Relaxed structures: F-43m AlAs(110) on F-43m BeTe(110)

2 cells of AlAs(110) on 2 of BeTe(110), with [1-12] along [1-1-2]; the film is strained by −0.4% and −0.4% in the plane and +0.3% along its normal. The learned potential PET-MAD placed the film on the substrate, for up to three pairs of terminations. DFT then relaxed up to 6 Å on each side of the interface, with the rest of the substrate held and the rest of the film rigid, and the same atoms of each slab alone.

The interface (18 Al, 18 As, 20 Be and 20 Te atoms), relaxed in r2SCAN+rVV10:
76
Lattice="3.9915 5.6448 0 -3.9915 5.6448 0 0 0 50.4" pbc="T T F"
Te 0.005 1.301 7.038
Te 0.005 6.946 7.038
Be -1.991 8.058 7.679
Be 2.001 8.058 7.679
Be 0.002 0.013 9.119
Be 0.002 5.658 9.119
Te -1.993 4.237 9.202
Te 1.998 4.237 9.202
Te 0.002 1.399 11.166
Te 0.002 7.044 11.166
Be -1.994 8.457 11.193
Be 1.998 8.457 11.193
Be 0 0 13.163
Te -1.996 4.234 13.163
Te 1.996 4.234 13.163
Be 0 5.645 13.163
Te 0 1.411 15.159
Be -1.996 2.822 15.159
Be 1.996 2.822 15.159
Te 0 7.056 15.159
Be 0 0 17.154
Te -1.996 4.234 17.154
Te 1.996 4.234 17.154
Be 0 5.645 17.154
Te 0 1.411 19.15
Be -1.996 2.822 19.15
Be 1.996 2.822 19.15
Te 0 7.056 19.15
Be -0.002 0.003 21.14
Te -1.998 4.237 21.128
Te 1.994 4.238 21.128
Be -0.003 5.648 21.14
Te -0.003 1.406 23.136
Te -0.004 7.051 23.136
Be -1.999 8.46 23.103
Be 1.992 8.457 23.101
Te -2.002 4.264 25.058
Te 1.993 4.264 25.06
Be -0.005 0.047 25.187
Be -0.004 5.688 25.185
As -0.005 1.27 27.042
As -0.004 6.915 27.039
Al -1.999 8.303 27.18
Al 1.992 8.305 27.181
As -2.002 4.135 29.117
As 1.989 4.135 29.115
Al -0.005 5.552 29.074
Al -0.005 11.197 29.075
As -0.005 1.304 31.091
As -0.006 6.948 31.091
Al -2.001 8.364 31.11
Al 1.991 8.364 31.11
As -2.002 4.13 33.102
As 1.99 4.13 33.102
Al -0.006 5.547 33.102
Al -0.006 11.191 33.102
As -0.006 1.307 35.112
As -0.006 6.952 35.112
Al -2.002 8.369 35.112
Al 1.99 8.369 35.112
As -2.002 4.13 37.122
As 1.99 4.13 37.122
Al -0.006 5.547 37.122
Al -0.006 11.191 37.122
As -0.005 1.279 39.15
As -0.005 6.924 39.15
Al -2 8.353 39.108
Al 1.991 8.353 39.108
As -2.002 4.138 41.114
As 1.989 4.138 41.114
Al -0.005 5.561 41.232
Al -0.005 11.206 41.232
Al -2.005 7.937 42.678
Al 1.986 7.937 42.678
As -0.01 1.133 43.362
As -0.01 6.777 43.362

The strained slab of F-43m AlAs(110) alone (18 Al and 18 As atoms), relaxed in r2SCAN+rVV10:
36
Lattice="3.9915 5.6448 0 -3.9915 5.6448 0 0 0 30.24" pbc="T T F"
As -0.01 1.129 6.873
As -0.01 6.774 6.872
Al -2.005 7.935 7.555
Al 1.986 7.935 7.555
Al -0.005 5.559 9.001
Al -0.006 11.204 9.002
As -2.002 4.136 9.117
As 1.989 4.135 9.117
As -0.005 1.282 11.082
As -0.005 6.926 11.081
Al -2 8.354 11.122
Al 1.991 8.355 11.122
As -2.002 4.13 13.108
As 1.99 4.13 13.108
Al -0.006 5.547 13.108
Al -0.006 11.191 13.108
As -0.006 1.307 15.118
As -0.006 6.952 15.118
Al -2.002 8.369 15.118
Al 1.99 8.369 15.118
As -2.002 4.13 17.128
As 1.99 4.13 17.128
Al -0.006 5.547 17.128
Al -0.006 11.191 17.128
Al -2 8.353 19.114
Al 1.991 8.353 19.114
As -0.005 1.279 19.155
As -0.005 6.924 19.155
As -2.002 4.138 21.12
As 1.989 4.138 21.12
Al -0.005 5.561 21.237
Al -0.005 11.206 21.237
Al -2.005 7.937 22.684
Al 1.986 7.937 22.684
As -0.01 1.133 23.368
As -0.01 6.777 23.368
